Relaxed structures: Re(0001) on ZrO2(101) (tetragonal zirconia structure)

The metal film is strained to fit the substrate, and the learned potential PET-MAD placed it. DFT then relaxed the substrate's upper half and the film's two nearest planes, with the rest of the film rigid.

The substrate's slab alone (24 O and 12 Zr atoms), relaxed in r2SCAN+rVV10:
36
Lattice="0 -7.187 0 6.3211 -3.5935 0 0 0 27.298" pbc="T T F"
O 5.3 -8.796 5.5
O 5.3 -5.202 5.5
O 1.806 -7.143 5.751
O 1.806 -3.549 5.751
Zr 0.832 -5.314 6.36
Zr 0.832 -1.721 6.36
Zr 4.074 -7.261 6.455
Zr 4.074 -3.667 6.455
O 3.239 -8.99 7.049
O 3.239 -5.397 7.049
O 5.955 -7.078 7.276
O 5.955 -3.484 7.276
O 1.065 -5.293 8.438
O 1.065 -1.7 8.438
O 3.822 -7.187 8.737
O 3.822 -3.594 8.737
Zr 6.129 -7.187 9.327
Zr 2.968 -5.39 9.327
Zr 6.129 -3.594 9.327
Zr 2.968 -1.797 9.327
O 5.237 -8.98 9.935
O 5.237 -5.387 9.935
O 1.702 -7.09 10.213
O 1.702 -3.496 10.213
O 3.123 -8.877 11.379
O 3.123 -5.284 11.379
O 5.86 -7.188 11.605
O 5.86 -3.595 11.605
Zr 5.006 -9.043 12.194
Zr 5.006 -5.45 12.194
Zr 1.926 -7.122 12.296
Zr 1.926 -3.528 12.296
O 0.958 -5.35 12.909
O 0.958 -1.756 12.909
O 3.789 -7.02 13.144
O 3.789 -3.426 13.143

The strained film alone (28 Re atoms), relaxed in r2SCAN+rVV10:
28
Lattice="0 -7.187 0 6.3211 -3.5935 0 0 0 27.298" pbc="T T F"
Re 5.821 -8.008 15.436
Re 3.112 -7.495 15.436
Re 0.403 -6.982 15.436
Re 4.918 -5.442 15.436
Re 2.209 -4.928 15.436
Re 4.015 -2.875 15.436
Re 1.306 -2.361 15.436
Re 4.316 -8.52 17.534
Re 1.607 -8.007 17.534
Re 6.122 -6.467 17.534
Re 3.413 -5.954 17.534
Re 0.704 -5.44 17.534
Re 5.219 -3.9 17.534
Re 2.51 -3.387 17.534
Re 5.815 -8.008 19.834
Re 3.106 -7.495 19.834
Re 0.397 -6.981 19.834
Re 4.912 -5.441 19.834
Re 2.203 -4.928 19.834
Re 4.009 -2.874 19.834
Re 1.3 -2.361 19.834
Re 4.31 -8.521 22.059
Re 1.601 -8.008 22.059
Re 6.116 -6.468 22.059
Re 3.407 -5.955 22.059
Re 0.698 -5.441 22.059
Re 5.213 -3.901 22.059
Re 2.504 -3.388 22.059
